Relaxed structures: F-43m GaP(110) on Pnma YFeO3(100)

2 cells of GaP(110) on 1 of YFeO3(100), with [001] along [001]; the film is strained by −1.5% and −3.3% in the plane and +1.7% along its normal. The learned potential PET-MAD placed the film on the substrate, for up to three pairs of terminations. DFT then relaxed up to 6 Å on each side of the interface, with the rest of the substrate held and the rest of the film rigid, and the same atoms of each slab alone.

The interface (16 Fe, 20 Ga, 48 O, 20 P and 16 Y atoms), relaxed in r2SCAN+rVV10:
120
Lattice="5.2531 0 0 0 7.5678 0 0 0 56" pbc="T T F"
O 4.383 0.147 7.604
O 4.384 3.639 7.603
O 2.104 1.893 8.217
Y 5.132 5.677 8.226
O 2.956 5.675 8.548
Fe 2.768 0.129 8.574
Fe 2.768 3.657 8.574
Y 5.227 1.895 8.702
O 1.089 4.178 9.545
O 1.091 7.174 9.545
O 3.651 3.394 10.248
O 3.648 0.385 10.25
Y 2.499 5.676 10.842
O 0.587 1.892 10.999
Fe 0.037 0.031 11.227
Fe 0.037 3.754 11.227
O 4.733 5.676 11.346
Y 2.74 1.891 11.641
O 1.603 4.21 12.351
O 1.602 7.141 12.351
O 4.244 0.429 12.917
O 4.244 3.355 12.917
Y 0.099 5.676 13.617
O 2.045 1.892 13.792
Fe 2.627 0 14.009
Fe 2.627 3.784 14.009
O 3.208 5.676 14.226
Y 5.154 1.892 14.402
O 1.009 4.213 15.102
O 1.009 7.139 15.102
O 3.636 0.429 15.711
O 3.636 3.355 15.711
Y 2.527 5.676 16.411
O 0.582 1.892 16.587
Fe 0 0 16.804
Fe 0 3.784 16.804
O 4.672 5.676 17.021
Y 2.726 1.892 17.196
O 1.617 4.213 17.896
O 1.617 7.139 17.896
O 4.244 0.429 18.505
O 4.244 3.355 18.505
Y 0.099 5.676 19.206
O 2.045 1.892 19.381
Fe 2.627 0 19.598
Fe 2.627 3.784 19.598
O 3.208 5.676 19.815
Y 5.154 1.892 19.99
O 1.009 4.213 20.691
O 1.009 7.139 20.691
O 3.636 0.429 21.299
O 3.636 3.355 21.299
Y 2.527 5.676 22
O 0.582 1.892 22.175
Fe 0 0 22.392
Fe 0 3.784 22.392
O 4.672 5.676 22.609
Y 2.726 1.892 22.784
O 1.617 4.213 23.485
O 1.617 7.139 23.485
O 4.229 0.401 24.088
O 4.229 3.382 24.087
Y 0.069 5.676 24.783
O 2.131 1.892 24.973
Fe 2.645 3.816 25.221
Fe 2.645 7.536 25.221
Y 5.233 1.892 25.451
O 3.157 5.676 25.489
O 0.942 4.089 26.116
O 0.943 7.261 26.117
O 3.506 0.373 27.029
O 3.506 3.41 27.028
O 0.433 1.892 27.623
Fe 0.019 3.843 27.753
O 4.839 5.676 27.774
Fe 0.019 7.509 27.754
Y 2.635 5.677 27.906
Y 2.509 1.892 28.377
O 1.522 3.955 29.032
O 1.522 7.397 29.032
P 4.429 1.893 30.503
P 4.218 5.677 30.524
Ga 0.45 3.888 30.687
Ga 0.45 7.465 30.688
Ga 3.181 1.893 32.501
P 1.818 3.786 32.566
Ga 3.168 5.676 32.582
P 1.819 7.566 32.566
Ga 0.518 0.013 34.515
P 4.415 1.893 34.502
Ga 0.518 3.773 34.515
P 4.446 5.677 34.529
P 1.806 0.001 36.47
Ga 3.144 1.893 36.47
P 1.806 3.785 36.47
Ga 3.144 5.677 36.47
Ga 0.518 0.001 38.424
P 4.433 1.893 38.425
Ga 0.518 3.785 38.424
P 4.433 5.677 38.425
P 1.806 0.001 40.379
Ga 3.144 1.893 40.379
P 1.806 3.785 40.379
Ga 3.144 5.677 40.379
Ga 0.518 0.001 42.334
P 4.433 1.893 42.334
Ga 0.518 3.785 42.334
P 4.433 5.677 42.334
P 1.78 0 44.305
Ga 3.125 1.893 44.258
P 1.78 3.784 44.305
Ga 3.125 5.676 44.258
P 4.426 1.891 46.21
P 4.426 5.675 46.21
Ga 0.52 3.783 46.319
Ga 0.52 7.567 46.319
Ga 2.76 1.889 47.809
Ga 2.76 5.673 47.809
P 1.62 3.78 48.425
P 1.62 7.564 48.425

The strained slab of F-43m GaP(110) alone (20 Ga and 20 P atoms), relaxed in r2SCAN+rVV10:
40
Lattice="5.2531 0 0 0 7.5678 0 0 0 32" pbc="T T F"
P 4.248 1.888 6.978
P 4.248 5.672 6.977
Ga 0.134 3.78 7.592
Ga 0.134 7.565 7.592
Ga 3.148 1.89 9.083
Ga 3.148 5.675 9.082
P 1.801 3.783 9.19
P 1.801 7.567 9.189
Ga 0.503 0.002 11.143
P 4.41 1.894 11.096
Ga 0.502 3.786 11.143
P 4.41 5.678 11.096
P 1.808 0.002 13.068
Ga 3.146 1.894 13.068
P 1.808 3.786 13.068
Ga 3.146 5.678 13.068
Ga 0.52 0.002 15.022
P 4.435 1.894 15.023
Ga 0.52 3.786 15.022
P 4.435 5.678 15.023
P 1.808 0.002 16.977
Ga 3.146 1.894 16.977
P 1.808 3.786 16.977
Ga 3.146 5.678 16.977
Ga 0.52 0.002 18.932
P 4.435 1.894 18.932
Ga 0.52 3.786 18.932
P 4.435 5.678 18.932
P 1.783 0.001 20.903
Ga 3.128 1.893 20.856
P 1.783 3.785 20.903
Ga 3.128 5.677 20.856
P 4.428 1.891 22.808
P 4.428 5.675 22.808
Ga 0.522 0 22.917
Ga 0.522 3.784 22.917
Ga 2.762 1.89 24.407
Ga 2.762 5.674 24.407
P 1.622 3.781 25.023
P 1.622 7.565 25.023
